Relaxed surfaces of Dy2SnS5 (Pbam)

Miller indices refer to the conventional cell with roughly a = 7.7 Å, b = 11.4 Å, c = 3.8 Å. A slab's termination, or an adsorbate's site, needn't be the most stable one. Unless it was free, the lattice is the bulk crystal's, which may come from another functional.

A (100) slab (8 Dy, 20 S and 4 Sn atoms), relaxed in r2SCAN:
32
Lattice="3.7934 0 0 0 11.3201 0 0 0 29.6991" pbc="T T F"
S 0 1.187 7.654
S 1.897 8.961 7.785
S 1.897 5.522 8.577
Sn 1.897 11.236 8.869
Dy 0 3.648 9.094
Dy 0 7.697 9.249
S 0 10.321 10.357
S 1.897 2.166 10.483
S 1.897 7.827 11.494
S 0 4.64 11.614
Dy 0 1.969 12.681
S 1.897 0 12.969
Sn 1.897 5.698 12.962
Dy 0 9.384 13.047
S 0 6.826 14.217
S 1.897 3.483 14.263
S 1.897 9.143 15.436
S 0 1.166 15.482
Sn 1.897 0.038 16.737
Dy 0 3.723 16.652
S 1.897 5.66 16.73
Dy 0 7.629 17.018
S 0 10.3 18.085
S 1.897 2.167 18.205
S 1.897 7.826 19.216
S 0 4.661 19.342
Dy 0 2.037 20.451
Dy 0 9.308 20.605
Sn 1.897 5.576 20.831
S 1.897 11.182 21.122
S 1.897 3.301 21.914
S 0 6.847 22.046
